Relaxed structures from a DFT study of a Si dangling bond (backed by three Si, a model of the Pb1 centre) near the interface of Si4O5N2 on Si(001)

They can include metastable forms and reference structures, such as a clean host or a free molecule. Learned potentials proposed many of the starting structures, and made any amorphous part.

A reaction's end (H7N22O54Si154, charge -1), relaxed in r2SCAN:
237
Lattice="11.5491 0 0 0 11.5491 0 -0.5436 -0.5228 28.8671" pbc="T T T"
O 10.875 7.252 0.154
O 0.401 11.375 0.32
O 3.309 11.352 0.337
Si 10.31 11.418 0.512
Si 9.276 3.84 0.56
Si 4.948 11.274 0.641
Si 2.184 3.625 0.688
O 5.254 6.107 0.695
Si 2.198 7.621 0.74
Si 5.171 3.337 0.819
Si 4.534 7.581 0.76
Si 9.443 7.432 1.005
Si 1.853 11.339 1.152
Si 9.557 1.794 1.817
Si 1.854 5.644 1.995
O 5.491 8.103 1.995
Si 9.567 9.57 1.963
Si 5.473 1.5 2.128
Si 5.494 5.255 2.094
Si 1.851 1.844 2.232
Si 9.396 5.507 2.237
Si 1.861 9.338 2.303
Si 5.523 9.711 2.341
Si 7.577 1.738 3.264
Si 11.366 1.874 3.407
Si 11.454 5.577 3.399
Si 7.631 9.669 3.394
Si 3.644 5.581 3.523
Si 7.42 5.6 3.452
Si 11.394 9.455 3.479
Si 3.697 1.752 3.645
Si 3.648 9.61 3.755
Si 7.512 7.625 4.712
Si 7.591 -0.051 4.822
Si 7.513 3.65 4.761
Si 11.396 3.726 4.845
Si 11.367 7.51 4.798
Si 11.377 11.449 4.76
Si 3.718 3.708 4.932
Si 3.703 7.543 4.869
Si 3.64 -0.069 5.069
Si 9.424 7.548 6.134
Si 5.663 -0.108 6.225
Si 9.495 -0.093 6.184
Si 1.756 3.696 6.238
Si 5.655 3.675 6.236
Si 9.44 3.71 6.167
Si 1.742 7.549 6.183
Si 5.643 7.57 6.181
Si 1.663 -0.091 6.258
Si 9.429 5.644 7.54
Si 1.71 9.491 7.532
Si 9.453 9.494 7.507
Si 1.724 1.799 7.62
Si 5.642 1.772 7.609
Si 9.473 1.802 7.573
Si 1.748 5.644 7.576
Si 5.656 5.641 7.554
Si 5.624 9.493 7.551
Si 3.685 1.763 8.922
Si 7.553 1.768 8.95
Si 3.702 5.646 8.915
Si 7.542 5.644 8.949
Si 11.36 5.645 8.929
Si 3.651 9.508 8.867
Si 7.545 9.503 8.909
Si 11.362 9.502 8.906
Si 11.372 1.794 8.971
Si 3.662 -0.158 10.284
Si -0.17 -0.149 10.319
Si 7.534 -0.15 10.325
Si -0.172 3.712 10.302
Si 3.689 3.689 10.261
Si 7.53 3.694 10.278
Si -0.171 7.602 10.274
Si 3.663 7.61 10.253
Si 7.538 7.596 10.281
Si 1.776 3.671 11.638
Si 5.603 3.696 11.629
Si 9.44 3.658 11.625
Si 9.467 7.62 11.633
Si 5.587 7.672 11.609
Si 1.768 -0.16 11.691
Si 5.569 -0.149 11.662
Si 9.462 -0.145 11.691
Si 1.751 7.573 11.656
Si 9.482 5.627 12.848
Si 5.54 5.707 12.848
Si 5.564 1.768 13.018
Si 1.756 5.599 12.964
Si 1.748 1.767 13.063
Si 9.444 1.772 13.062
Si 1.804 9.474 13.084
Si 5.617 9.536 13.112
Si 9.452 9.506 13.083
Si 7.516 5.785 14.046
Si -0.212 5.448 14.254
Si 3.695 5.683 14.309
Si -0.183 1.72 14.446
Si 7.479 1.733 14.386
Si 3.675 1.822 14.441
Si -0.15 9.431 14.408
Si 3.714 9.471 14.53
Si 7.555 9.637 14.52
Si 7.323 3.867 15.289
Si -0.127 7.372 15.534
Si 7.526 7.56 15.593
Si -0.187 -0.225 15.819
Si 3.733 -0.09 15.824
Si -0.267 3.622 15.843
Si 3.608 3.818 15.751
Si 3.73 7.484 15.873
Si 7.616 -0.004 16.068
Si 9.059 3.863 16.753
Si 5.619 4.455 16.803
Si 9.482 7.091 16.776
Si 5.773 6.809 16.945
Si 1.683 6.886 16.932
Si 1.745 0.182 17.035
H 1.73 1.68 17.054
Si 1.7 4.378 17.074
Si 5.574 -0.032 17.324
N 9.273 5.436 17.409
Si 9.675 -0.034 17.487
O 8.296 2.769 17.794
O 1.369 7.856 18.23
O 5.354 10.118 18.223
N 5.641 1.352 18.447
O 6.033 3.964 18.353
N 9.765 7.635 18.419
O 6.264 6.991 18.506
O 9.471 10.235 18.467
O 10.23 1.116 18.555
Si 6.892 2.61 18.619
O 1.982 3.712 18.559
Si 9.682 6.006 18.947
Si 1.836 -0.053 19.37
O 11.116 5.438 19.45
Si 9.378 8.936 19.427
N 3.552 -0.101 19.63
O 3.408 8.669 19.578
Si 4.421 9.943 19.567
Si 1.798 8.376 19.693
Si 4.529 1.325 19.811
Si 7.117 7.068 19.885
N 1.036 1.488 19.962
Si 1.911 3.041 20.04
N 7.788 8.669 20.014
Si 10.86 1.319 20.056
O 7.388 2.333 20.126
N 8.456 5.919 20.114
N 1.175 9.99 20.059
N 3.471 2.527 20.59
O 1.339 7.099 20.675
O 7.549 -0.29 20.8
Si 0.419 5.702 20.814
O 10.361 9.024 20.768
O 5.408 9.71 20.825
O 10.607 -0.008 20.939
O 10.136 2.499 20.908
H 6.117 6.843 20.929
O 1.298 4.294 20.975
Si 7.015 9.753 21.074
Si 7.037 1.191 21.247
Si -0.107 10.183 21.196
N 5.357 1.162 21.364
Si 8.98 5.65 21.725
N 10.71 5.886 22.005
H 2.886 0.52 22.094
Si 3.865 1.61 22.095
O 8.604 4.156 22.221
Si 9.244 2.676 22.278
O 7.99 1.651 22.468
O 8.062 6.708 22.538
O 7.336 9.292 22.605
O 0.546 10.326 22.681
Si 7.223 7.838 23.324
O 5.628 7.49 23.363
O 10.171 2.456 23.572
O 3.926 2.034 23.668
H 1.052 4.579 23.723
Si 10.924 6.171 23.695
O 10.806 7.753 24.064
N 0.806 5.415 24.238
Si 1.015 10.858 24.173
H 7.061 4.386 24.304
O 3.228 8.131 24.347
O 2.525 -0.106 24.37
O 9.605 5.55 24.424
O 0.056 0.537 24.589
Si 4.701 7.539 24.694
Si 3.592 0.996 24.927
Si 10.494 1.649 24.938
N 7.824 7.754 24.921
N 7.087 4.949 25.143
N 0.883 9.473 25.16
O 4.588 6.027 25.312
Si 8.359 6.083 25.318
O 4.944 0.232 25.378
Si 10.905 8.743 25.358
O 9.791 9.907 25.439
O 9.21 0.906 25.586
Si 2.188 8.462 25.57
Si 1.293 5.47 25.893
N 5.37 8.605 25.865
O 11.035 2.736 25.986
N 7.274 10.549 26.038
Si 5.703 5.143 26.132
O 1.769 6.997 26.117
Si 7.054 8.829 26.054
O 3.061 1.849 26.189
O 2.371 4.3 26.212
Si 8.902 11.008 26.253
Si 5.927 -0.078 26.654
O 10.871 7.888 26.717
O 2.947 9.246 26.748
N 5.058 3.676 26.761
N 8.853 6.139 26.936
Si 3.363 3.257 26.984
N -0.029 5.217 26.97
Si 4.47 9.084 27.245
O 6.469 1.322 27.274
Si -0.41 3.587 27.354
O 6.271 6.04 27.371
Si 10.452 6.485 27.424
H 3.296 6.132 27.451
O 7.473 8.372 27.558
H 3.635 5.601 27.833
O 9.237 11.02 27.84
Si 6.046 2.77 27.916
Si 7.604 6.776 27.945
N 5.08 10.574 27.88
O 0.694 2.84 28.248
O 9.839 3.558 28.275
O 4.54 7.986 28.4
O 7.395 3.461 28.485
N 3.167 3.062 28.717

A reaction's end (H7N22O54Si154, charge -1), relaxed in HSE06:
237
Lattice="11.5491 0 0 0 11.5491 0 -0.5436 -0.5228 28.8671" pbc="T T T"
O 10.887 7.308 0.184
Si 9.276 3.839 0.582
O 5.179 6.019 0.606
O 3.556 11.28 0.56
Si 10.008 11.425 0.641
Si 2.214 3.535 0.661
Si 4.589 7.525 0.695
Si 5.143 11.223 0.704
Si 1.805 11.338 0.708
Si 5.212 3.271 0.828
O 0.027 11.37 0.832
Si 9.436 7.443 1.02
Si 2.285 7.55 1.036
Si 9.429 1.828 1.882
O 5.575 8.028 1.891
Si 5.473 5.224 2.047
Si 1.805 5.494 2.03
Si 9.427 9.54 2.033
Si 1.835 1.707 2.08
Si 5.536 1.47 2.175
Si 9.374 5.51 2.236
Si 1.798 9.507 2.187
Si 5.598 9.615 2.351
Si 11.365 1.831 3.326
Si 7.551 1.77 3.361
Si 11.41 5.547 3.424
Si 7.389 5.589 3.441
Si 11.353 9.456 3.423
Si 3.644 5.543 3.512
Si 7.599 9.589 3.519
Si 3.653 1.692 3.557
Si 3.63 9.571 3.64
Si 11.352 11.434 4.724
Si 7.484 3.668 4.8
Si 11.381 3.66 4.815
Si 3.672 7.532 4.829
Si 11.362 7.516 4.768
Si 7.489 7.563 4.775
Si 7.571 -0.066 4.858
Si 3.68 3.642 4.882
Si 3.624 11.428 4.998
Si 9.433 7.517 6.138
Si 1.735 3.667 6.213
Si 5.604 3.662 6.225
Si 9.437 3.689 6.163
Si 1.726 7.528 6.164
Si 5.595 7.544 6.187
Si 1.653 11.424 6.21
Si 5.623 11.416 6.212
Si 9.493 11.435 6.182
Si 9.439 5.617 7.54
Si 1.7 9.472 7.51
Si 5.599 9.475 7.546
Si 9.447 9.471 7.501
Si 1.716 1.763 7.587
Si 5.607 1.752 7.591
Si 9.461 1.78 7.566
Si 1.736 5.618 7.554
Si 5.609 5.618 7.554
Si 3.662 1.743 8.914
Si 7.531 1.747 8.927
Si 3.673 5.626 8.918
Si 7.525 5.623 8.922
Si 11.362 5.623 8.926
Si 3.632 9.492 8.862
Si 7.532 9.483 8.893
Si 11.359 9.48 8.894
Si 11.368 1.77 8.952
Si 3.646 7.594 10.248
Si -0.174 -0.169 10.306
Si 3.65 -0.175 10.279
Si 7.521 -0.168 10.309
Si -0.17 3.687 10.289
Si 3.671 3.667 10.255
Si 7.518 3.676 10.255
Si -0.172 7.584 10.265
Si 7.527 7.574 10.262
Si 9.434 3.64 11.602
Si 1.768 3.653 11.638
Si 5.595 3.678 11.613
Si 9.459 7.603 11.614
Si 5.577 7.656 11.593
Si 1.759 -0.176 11.687
Si 5.562 -0.166 11.652
Si 9.454 -0.161 11.673
Si 1.741 7.56 11.655
Si 9.481 5.611 12.828
Si 5.535 5.69 12.83
Si 5.562 1.755 13.007
Si 9.441 1.758 13.044
Si 1.755 5.586 12.959
Si 1.744 1.751 13.057
Si 1.799 9.459 13.082
Si 5.614 9.517 13.101
Si 9.446 9.489 13.067
Si 7.514 5.772 14.023
Si -0.216 5.44 14.242
Si 3.698 5.669 14.299
Si -0.187 1.711 14.434
Si 7.48 1.723 14.373
Si 3.674 1.809 14.43
Si -0.158 9.418 14.398
Si 3.713 9.453 14.522
Si 7.554 9.62 14.509
Si 7.333 3.861 15.275
Si -0.125 7.361 15.529
Si 7.534 7.537 15.577
Si 3.614 3.807 15.737
Si -0.188 -0.232 15.805
Si 3.731 -0.103 15.811
Si -0.265 3.618 15.826
Si 3.744 7.464 15.865
Si 7.617 -0.015 16.052
Si 9.067 3.862 16.744
Si 5.626 4.443 16.786
Si 9.486 7.073 16.775
Si 5.792 6.793 16.945
Si 1.694 6.875 16.921
Si 1.745 0.183 17.02
H 1.728 1.683 17.017
Si 1.706 4.369 17.057
Si 5.572 -0.038 17.309
N 9.294 5.423 17.423
Si 9.681 -0.038 17.478
O 8.294 2.752 17.759
O 1.397 7.835 18.229
O 5.357 10.119 18.209
O 6.038 3.946 18.331
N 5.642 1.346 18.423
N 9.764 7.634 18.41
O 10.238 1.111 18.544
O 1.978 3.709 18.545
O 6.307 6.971 18.498
O 9.476 10.23 18.451
Si 6.897 2.594 18.593
Si 9.701 6.012 18.956
Si 1.845 -0.051 19.359
Si 9.391 8.939 19.419
O 11.131 5.458 19.475
N 3.56 -0.099 19.611
O 3.424 8.673 19.569
Si 4.43 9.948 19.555
Si 1.818 8.373 19.687
Si 4.537 1.325 19.79
N 1.046 1.489 19.946
Si 7.148 7.068 19.886
Si 10.871 1.314 20.044
Si 1.922 3.042 20.026
N 7.805 8.673 20.015
O 7.406 2.309 20.092
N 8.493 5.934 20.136
N 1.196 9.989 20.054
N 3.481 2.524 20.569
O 1.366 7.105 20.679
O 7.56 -0.3 20.823
Si 0.447 5.712 20.829
O 10.385 9.028 20.75
O 5.418 9.714 20.809
O 10.623 -0.016 20.913
O 10.152 2.48 20.915
H 6.141 6.846 20.926
O 1.324 4.3 20.966
Si 7.02 9.745 21.076
Si 7.047 1.189 21.229
Si -0.087 10.187 21.189
N 5.368 1.166 21.332
Si 9.024 5.659 21.747
N 10.759 5.897 22.044
H 2.906 0.518 22.082
Si 3.883 1.609 22.074
O 8.652 4.16 22.219
Si 9.256 2.669 22.279
O 7.982 1.671 22.451
O 8.082 6.698 22.554
O 7.317 9.267 22.603
O 0.55 10.365 22.679
Si 7.223 7.819 23.329
O 5.635 7.449 23.379
O 3.97 2.035 23.642
O 10.153 2.429 23.586
Si 10.963 6.186 23.742
H 1.209 4.703 23.784
O 10.809 7.763 24.113
Si 1.015 10.894 24.175
H 7.092 4.376 24.348
N 0.854 5.473 24.332
O 2.516 -0.047 24.362
O 9.634 5.554 24.442
O 3.239 8.107 24.363
O 0.054 0.557 24.621
Si 4.715 7.523 24.713
Si 3.592 1.045 24.925
N 7.834 7.755 24.923
Si 10.488 1.663 24.971
N 0.9 9.495 25.147
N 7.115 4.962 25.169
Si 8.385 6.098 25.325
O 4.906 0.257 25.441
O 4.611 6.028 25.366
Si 10.929 8.766 25.393
O 9.813 9.919 25.516
Si 2.219 8.514 25.579
O 9.231 0.912 25.651
N 5.385 8.613 25.855
O 10.997 2.795 25.989
Si 1.344 5.557 25.991
Si 7.064 8.84 26.044
N 7.282 10.557 25.999
O 3.043 1.978 26.118
Si 5.739 5.15 26.167
O 1.815 7.083 26.223
Si 8.897 11.016 26.305
O 2.48 4.483 26.404
Si 5.95 -0.084 26.659
O 2.989 9.376 26.691
N 5.102 3.684 26.793
O 10.914 7.912 26.754
N 8.88 6.166 26.944
Si 3.408 3.3 27.026
N -0.007 5.258 27.025
Si 4.482 9.11 27.226
O 6.494 1.315 27.273
Si -0.394 3.614 27.372
O 6.302 6.048 27.403
Si 10.461 6.519 27.454
O 7.481 8.385 27.549
Si 6.086 2.759 27.921
Si 7.632 6.8 27.947
N 5.193 10.524 27.905
O 9.133 11.022 27.905
H 1.141 10.836 28.099
O 0.762 2.861 28.182
O 4.404 7.909 28.285
O 9.908 3.551 28.365
O 7.441 3.463 28.451
H 1.263 7.152 28.517
N 3.211 2.987 28.733

A reaction's end (H7N22O54Si154, charge -1), relaxed in HSE06:
237
Lattice="11.5491 0 0 0 11.5491 0 -0.5436 -0.5228 28.8671" pbc="T T T"
O 10.866 7.326 0.13
O 3.298 11.364 0.361
O 0.35 11.493 0.438
Si 9.287 3.844 0.579
O 5.094 6.048 0.61
Si 4.933 11.255 0.644
Si 10.264 11.452 0.558
Si 2.194 3.59 0.705
Si 4.454 7.549 0.69
Si 5.173 3.306 0.841
Si 2.141 7.546 0.777
Si 9.446 7.461 1.003
Si 1.842 11.342 1.184
O 5.512 8.072 1.845
Si 9.533 1.811 1.855
Si 5.446 5.27 2.038
Si 1.845 5.589 2.039
Si 9.548 9.582 1.988
Si 5.475 1.472 2.147
Si 9.4 5.527 2.232
Si 1.86 1.833 2.27
Si 1.837 9.311 2.291
Si 5.508 9.65 2.297
Si 7.564 1.733 3.287
Si 11.361 1.864 3.424
Si 7.391 5.607 3.406
Si 11.44 5.558 3.421
Si 7.599 9.649 3.392
Si 3.648 5.565 3.534
Si 11.382 9.444 3.488
Si 3.709 1.738 3.668
Si 3.643 9.568 3.724
Si 7.494 3.662 4.746
Si 7.497 7.608 4.705
Si 7.578 -0.07 4.823
Si 11.361 7.499 4.804
Si 11.374 11.436 4.768
Si 3.727 3.697 4.945
Si 11.384 3.711 4.862
Si 3.694 7.525 4.872
Si 3.645 11.439 5.055
Si 9.412 7.533 6.13
Si 9.486 -0.113 6.181
Si 1.756 3.686 6.238
Si 5.659 3.671 6.245
Si 9.42 3.703 6.163
Si 1.736 7.535 6.187
Si 5.636 7.558 6.183
Si 5.658 11.423 6.228
Si 1.669 -0.112 6.251
Si 9.422 5.632 7.539
Si 1.709 9.477 7.532
Si 9.447 9.477 7.505
Si 1.728 1.782 7.611
Si 5.64 1.759 7.606
Si 9.461 1.788 7.563
Si 1.746 5.631 7.578
Si 5.652 5.634 7.56
Si 5.624 9.479 7.555
Si 3.684 1.752 8.919
Si 7.551 1.751 8.948
Si 3.699 5.636 8.916
Si 11.356 5.633 8.925
Si 3.65 9.496 8.867
Si 7.545 9.49 8.91
Si 11.359 9.487 8.901
Si 11.369 1.779 8.956
Si 7.539 5.635 8.951
Si -0.171 -0.161 10.31
Si 3.663 -0.169 10.281
Si 7.534 -0.164 10.324
Si -0.172 3.697 10.29
Si 3.689 3.677 10.256
Si 7.529 3.681 10.271
Si -0.171 7.59 10.27
Si 3.662 7.6 10.252
Si 7.539 7.585 10.282
Si 9.442 3.646 11.615
Si 1.775 3.66 11.63
Si 5.604 3.683 11.621
Si 9.469 7.61 11.63
Si 5.586 7.663 11.605
Si 1.767 -0.171 11.684
Si 5.57 -0.162 11.659
Si 9.464 -0.157 11.686
Si 1.749 7.563 11.652
Si 9.488 5.615 12.837
Si 5.542 5.694 12.836
Si 5.568 1.758 13.011
Si 1.76 5.589 12.957
Si 1.75 1.758 13.054
Si 9.447 1.762 13.053
Si 1.805 9.463 13.079
Si 5.619 9.523 13.109
Si 9.455 9.495 13.079
Si 7.519 5.775 14.03
Si -0.208 5.441 14.245
Si 3.701 5.671 14.299
Si -0.18 1.713 14.436
Si 7.484 1.723 14.377
Si 3.678 1.812 14.429
Si -0.148 9.421 14.403
Si 3.716 9.456 14.524
Si 7.559 9.625 14.515
Si 7.333 3.861 15.276
Si -0.121 7.361 15.529
Si 7.534 7.541 15.579
Si 3.616 3.808 15.736
Si -0.184 -0.23 15.807
Si 3.734 -0.101 15.811
Si -0.262 3.618 15.829
Si 3.744 7.465 15.863
Si 7.618 -0.013 16.056
Si 9.066 3.859 16.744
Si 5.627 4.443 16.787
Si 9.487 7.073 16.77
Si 5.79 6.793 16.943
Si 1.697 6.871 16.917
Si 1.748 0.19 17.018
H 1.732 1.689 17.014
Si 1.708 4.366 17.056
Si 5.571 -0.038 17.312
N 9.289 5.424 17.415
Si 9.68 -0.037 17.477
O 8.293 2.754 17.764
O 1.397 7.831 18.223
O 5.354 10.117 18.21
O 6.036 3.944 18.333
N 5.641 1.345 18.428
N 9.759 7.632 18.407
O 9.47 10.229 18.448
O 10.236 1.112 18.543
O 1.984 3.704 18.543
O 6.298 6.973 18.498
Si 6.896 2.593 18.598
Si 9.695 6.009 18.949
Si 1.844 -0.052 19.354
Si 9.385 8.937 19.415
O 11.126 5.45 19.46
N 3.558 -0.102 19.614
O 3.42 8.669 19.57
Si 4.426 9.944 19.555
Si 1.814 8.369 19.681
Si 4.536 1.322 19.795
N 1.043 1.486 19.944
Si 7.142 7.065 19.883
Si 10.868 1.313 20.043
Si 1.921 3.038 20.024
N 7.801 8.669 20.014
N 1.19 9.986 20.036
O 7.404 2.306 20.096
N 8.484 5.927 20.128
N 3.478 2.52 20.572
O 1.355 7.101 20.672
O 10.382 9.024 20.743
O 7.554 -0.305 20.825
Si 0.438 5.704 20.816
O 5.414 9.709 20.81
O 10.616 -0.02 20.905
O 10.15 2.478 20.919
H 6.136 6.841 20.925
O 1.321 4.297 20.959
Si 7.015 9.739 21.078
Si 7.044 1.185 21.233
Si -0.09 10.184 21.173
N 5.365 1.165 21.338
Si 9.011 5.648 21.737
N 10.747 5.87 22.027
H 2.906 0.511 22.084
Si 3.877 1.607 22.078
O 8.635 4.153 22.218
Si 9.252 2.667 22.282
O 7.984 1.661 22.454
O 8.078 6.69 22.55
O 7.309 9.259 22.604
O 0.564 10.364 22.652
Si 7.218 7.81 23.329
O 5.633 7.431 23.377
O 3.951 2.038 23.645
O 10.149 2.44 23.592
Si 10.947 6.189 23.718
H 1.25 4.774 23.75
O 10.775 7.786 23.995
Si 1.012 10.88 24.155
H 7.044 4.393 24.328
N 0.838 5.492 24.327
O 3.224 8.069 24.338
O 2.506 -0.052 24.365
O 9.63 5.569 24.451
O 0.035 0.532 24.595
Si 4.704 7.506 24.704
Si 3.581 1.043 24.926
N 7.827 7.751 24.925
Si 10.487 1.65 24.961
N 0.875 9.468 25.104
N 7.091 4.953 25.165
Si 8.364 6.086 25.327
Si 10.889 8.748 25.304
O 4.91 0.27 25.429
O 4.596 6.016 25.367
Si 2.197 8.491 25.546
O 9.786 9.914 25.458
O 9.215 0.908 25.629
N 5.376 8.604 25.843
O 11.039 2.739 26.001
Si 1.327 5.555 25.992
O 3.031 1.962 26.133
Si 7.052 8.828 26.051
N 7.267 10.551 26.05
Si 5.72 5.14 26.176
O 1.803 7.079 26.231
Si 8.898 11.007 26.282
O 2.454 4.464 26.392
O 10.839 7.832 26.615
O 2.988 9.397 26.605
Si 5.918 -0.081 26.674
N 5.083 3.673 26.805
Si 3.386 3.295 27.032
N -0.029 5.227 27.003
N 8.837 6.126 26.95
Si 4.449 9.095 27.198
O 6.467 1.304 27.311
Si -0.402 3.59 27.369
O 6.272 6.033 27.42
Si 10.432 6.485 27.415
O 7.458 8.368 27.556
H 0.89 9.557 27.79
Si 6.055 2.754 27.949
N 5.087 10.544 27.896
O 9.229 11.004 27.87
Si 7.606 6.782 27.956
H 0.911 8.892 28.131
O 0.702 2.85 28.262
O 9.847 3.543 28.291
O 4.354 7.92 28.269
O 7.402 3.441 28.516
N 3.173 2.994 28.74
